Relaxed structures: R-3m RbNdO2(10-14) on F-43m GaN(110)

3 cells of RbNdO2(10-14) on 6 of GaN(110), with [20-2-1] along [1-1-1]; the film is strained by +1.0% and +0.5% in the plane and −0.4% along its normal. The learned potential PET-MAD placed the film on the substrate, for up to three pairs of terminations. DFT then relaxed up to 6 Å on each side of the interface, with the rest of the substrate held and the rest of the film rigid, and the same atoms of each slab alone.

The interface (72 Ga, 72 N, 21 Nd, 42 O and 21 Rb atoms), relaxed in r2SCAN+rVV10:
228
Lattice="6.359 4.4965 0 -6.359 8.993 0 0 0 50.4" pbc="T T F"
N 0.003 3.362 6.955
N 3.182 3.362 6.955
N -3.177 7.858 6.955
N 0.003 7.858 6.955
N 3.182 7.858 6.955
N 0.003 12.355 6.955
Ga -1.588 2.466 7.183
Ga 1.592 2.466 7.183
Ga -4.767 6.962 7.183
Ga -1.588 6.962 7.183
Ga 1.592 6.962 7.183
Ga -1.588 11.459 7.183
Ga 0.002 0.015 8.512
Ga -3.177 4.512 8.512
Ga 0.002 4.512 8.512
Ga 3.182 4.512 8.512
Ga -3.177 9.008 8.512
Ga 0.002 9.008 8.512
N -1.588 5.612 8.553
N 1.591 5.612 8.553
N 4.771 5.612 8.553
N -4.768 10.109 8.553
N -1.588 10.109 8.553
N 1.591 10.109 8.553
N 0.001 3.382 10.137
N 3.18 3.382 10.137
N -3.179 7.878 10.137
N 0.001 7.878 10.137
N 3.18 7.878 10.137
N 0.001 12.375 10.137
Ga -1.589 2.258 10.164
Ga 1.591 2.258 10.164
Ga -4.768 6.754 10.164
Ga -1.589 6.754 10.164
Ga 1.591 6.754 10.164
Ga -1.589 11.251 10.164
Ga 0 0 11.73
N 1.59 1.124 11.73
Ga -3.179 4.497 11.73
Ga 0 4.497 11.73
Ga 3.18 4.497 11.73
N -1.59 5.621 11.73
N 1.59 5.621 11.73
N 4.769 5.621 11.73
Ga -3.179 8.993 11.73
Ga 0 8.993 11.73
N -1.59 10.117 11.73
N 1.59 10.117 11.73
Ga -1.59 2.248 13.32
Ga 1.59 2.248 13.32
N 0 3.372 13.32
N 3.179 3.372 13.32
Ga -4.769 6.745 13.32
Ga -1.59 6.745 13.32
Ga 1.59 6.745 13.32
N -3.179 7.869 13.32
N 0 7.869 13.32
N 3.179 7.869 13.32
Ga -1.59 11.241 13.32
N 0 12.365 13.32
Ga 0 0 14.91
N 1.59 1.124 14.91
Ga -3.18 4.496 14.91
Ga 0 4.497 14.91
Ga 3.18 4.497 14.91
N -1.59 5.621 14.91
N 1.59 5.621 14.91
N 4.769 5.621 14.91
Ga -3.179 8.993 14.91
Ga 0 8.993 14.91
N -1.59 10.117 14.91
N 1.59 10.117 14.91
Ga -1.59 2.248 16.5
Ga 1.59 2.248 16.5
N 0 3.372 16.5
N 3.179 3.372 16.5
Ga -4.769 6.745 16.5
Ga -1.59 6.745 16.5
Ga 1.59 6.745 16.5
N -3.179 7.869 16.5
N 0 7.869 16.5
N 3.179 7.869 16.5
Ga -1.59 11.241 16.5
N 0 12.365 16.5
Ga 0 0 18.089
N 1.59 1.124 18.089
Ga -3.179 4.497 18.089
Ga 0 4.497 18.089
Ga 3.18 4.497 18.089
N -1.59 5.621 18.089
N 1.59 5.621 18.089
N 4.769 5.621 18.089
Ga -3.179 8.993 18.089
Ga 0 8.993 18.089
N -1.59 10.117 18.089
N 1.59 10.117 18.089
N -0.003 12.344 19.645
Ga 1.589 2.246 19.68
Ga -1.583 2.257 19.676
N 0.001 3.381 19.691
N 3.181 3.365 19.662
Ga -4.76 6.741 19.68
Ga -1.595 6.739 19.702
Ga 1.588 6.744 19.67
N -3.18 7.872 19.705
N 0 7.862 19.669
N 3.181 7.867 19.671
Ga -1.597 11.228 19.671
Ga 0.003 0.011 21.177
Ga -3.166 4.501 21.241
Ga 3.17 4.512 21.208
N 1.581 5.627 21.245
Ga -0.003 8.994 21.228
N -1.593 10.103 21.246
Ga -0.012 4.509 21.301
N -1.596 5.647 21.312
N 4.769 5.628 21.263
Ga -3.172 8.973 21.336
N -4.762 10.108 21.256
N 1.601 10.115 21.276
N 0.009 12.297 22.727
N 3.168 3.355 22.81
N 3.163 7.83 22.837
Ga -1.616 11.238 22.835
Ga -1.56 2.28 22.892
Ga 1.563 2.256 22.865
N 0.005 3.378 22.88
Ga 1.553 6.74 22.864
Ga -4.708 6.795 22.872
N -0.014 7.868 22.864
Ga -1.594 6.727 23.013
N -3.152 7.916 23.013
Ga 0.014 0.122 24.036
Ga 3.173 4.764 24.093
Ga -0.004 9.299 24.114
Ga -3.204 4.673 24.192
N 1.483 1.158 24.428
N 4.816 5.54 24.446
N 1.592 5.621 24.394
N -1.565 10.218 24.448
N -1.575 5.472 24.513
N 1.602 10.169 24.486
Ga 0.082 4.462 24.552
Ga -3.209 9.266 24.643
O 0.297 3.623 26.239
O -3.376 9.115 26.509
Rb 3.775 3.065 26.712
Nd 0.163 1.229 26.918
Nd -3.965 6.945 27.023
Rb 1.55 6.395 27.06
Rb -0.66 9.088 27.167
Nd -1.764 4.302 27.256
O 0.109 12.383 27.275
O -1.717 6.541 27.428
O 2.302 9.063 27.382
O 4.417 6.311 27.451
O 0.331 1.162 29.306
O -4.093 7.044 29.405
O -1.826 4.082 29.57
Rb -3.135 9.856 29.608
Rb 1.167 3.967 29.716
Nd 4.291 6.173 29.736
Nd 0.016 12.192 29.658
Nd 2.13 9.153 29.759
Rb -1.089 6.914 29.897
O 4.041 3.758 29.956
O 1.952 6.755 29.997
O -0.198 9.783 29.962
O 4.205 6.083 32.139
O 2.085 9.08 32.139
O -0.034 12.078 32.139
Rb 0.759 1.469 32.376
Nd 3.943 3.712 32.376
Rb -1.361 4.466 32.376
Nd 1.824 6.71 32.376
Rb -3.48 7.464 32.376
Nd -0.296 9.708 32.376
O 1.557 4.339 32.612
O -0.562 7.337 32.612
O -2.682 10.335 32.612
O 3.868 3.596 34.775
O 1.748 6.594 34.775
O -0.372 9.591 34.775
Nd 1.487 4.223 35.013
Rb 4.661 6.476 35.013
Nd -0.633 7.221 35.013
Rb 2.542 9.474 35.013
Nd -2.753 10.219 35.013
Rb 0.422 12.471 35.013
O 1.22 1.853 35.248
O -0.899 4.85 35.248
O -3.019 7.848 35.248
O 1.411 4.107 37.412
O -0.709 7.105 37.412
O -2.829 10.102 37.412
Nd 1.149 1.737 37.65
Rb 4.324 3.989 37.649
Nd -0.97 4.734 37.65
Rb 2.204 6.987 37.649
Nd -3.09 7.732 37.65
Rb 0.085 9.985 37.649
O -1.237 2.364 37.885
O -3.356 5.361 37.885
O -5.476 8.359 37.885
O 1.004 1.654 40.119
O -1.116 4.651 40.119
O -3.236 7.649 40.119
Rb 1.782 4.458 40.337
Rb -0.338 7.456 40.337
Rb -2.458 10.454 40.337
Nd -1.333 2.253 40.391
Nd -3.452 5.251 40.391
Nd -5.572 8.248 40.391
O 4.75 4.307 40.614
O 2.631 7.305 40.614
O 0.511 10.303 40.614
O 4.838 6.615 42.768
O 2.718 9.613 42.768
O 0.598 12.61 42.768
Nd 4.532 4.154 42.954
Nd 2.412 7.152 42.954
Nd 0.292 10.149 42.954
O 2.275 4.805 43.075
O 0.156 7.803 43.075
O -1.964 10.8 43.075
Rb 1.408 1.945 43.282
Rb -0.712 4.943 43.282
Rb -2.832 7.941 43.282

The strained slab of R-3m RbNdO2(10-14) alone (21 Nd, 42 O and 21 Rb atoms), relaxed in r2SCAN+rVV10:
84
Lattice="6.359 4.4965 0 -6.359 8.993 0 0 0 30.24" pbc="T T F"
Rb 3.555 3.381 6.976
Rb 1.436 6.379 6.976
Rb -0.684 9.377 6.976
O 0.538 3.494 7.168
O -1.582 6.492 7.168
O -3.702 9.49 7.168
Nd 0.413 1.159 7.347
Nd -1.706 4.157 7.347
Nd -3.826 7.154 7.347
O 4.374 6.206 7.461
O 2.255 9.204 7.461
O 0.135 12.202 7.461
O 0.225 1.025 9.605
O -1.895 4.023 9.605
O -4.014 7.021 9.605
Nd 4.2 6.084 9.817
Nd 2.08 9.082 9.817
Nd -0.039 12.08 9.817
Rb 1.087 3.889 9.862
Rb -1.033 6.886 9.862
Rb -3.153 9.884 9.862
O 4.012 3.703 10.065
O 1.893 6.701 10.065
O -0.227 9.698 10.065
O 4.142 6.003 12.246
O 2.023 9.001 12.246
O -0.097 11.998 12.246
Rb 0.697 1.389 12.484
Nd 3.881 3.633 12.484
Rb -1.423 4.386 12.484
Nd 1.761 6.63 12.484
Rb -3.543 7.384 12.484
Nd -0.358 9.628 12.484
O 1.495 4.26 12.719
O -0.625 7.257 12.719
O -2.744 10.255 12.719
O 3.805 3.516 14.883
O 1.685 6.514 14.883
O -0.434 9.511 14.883
Nd 1.424 4.144 15.121
Rb 4.599 6.396 15.121
Nd -0.696 7.141 15.121
Rb 2.479 9.394 15.121
Nd -2.815 10.139 15.121
Rb 0.359 12.392 15.121
O 1.158 1.773 15.356
O -0.962 4.771 15.356
O -3.082 7.768 15.356
O 1.348 4.027 17.52
O -0.772 7.025 17.52
O -2.891 10.023 17.52
Nd 1.087 1.657 17.757
Rb 4.261 3.91 17.757
Nd -1.033 4.655 17.757
Rb 2.142 6.907 17.757
Nd -3.153 7.652 17.757
Rb 0.022 9.905 17.757
O -1.299 2.284 17.992
O -3.419 5.281 17.992
O -5.538 8.279 17.992
O 0.941 1.574 20.227
O -1.178 4.572 20.227
O -3.298 7.569 20.227
Rb 1.719 4.379 20.444
Rb -0.401 7.376 20.444
Rb -2.52 10.374 20.444
Nd -1.395 2.173 20.498
Nd -3.515 5.171 20.498
Nd -5.634 8.169 20.498
O 4.688 4.228 20.722
O 2.568 7.225 20.722
O 0.448 10.223 20.722
O 4.775 6.535 22.876
O 2.655 9.533 22.876
O 0.536 12.531 22.876
Nd 4.469 4.074 23.062
Nd 2.349 7.072 23.062
Nd 0.23 10.069 23.062
O 2.213 4.725 23.183
O 0.093 7.723 23.183
O -2.027 10.72 23.183
Rb 1.345 1.866 23.389
Rb -0.774 4.863 23.389
Rb -2.894 7.861 23.389
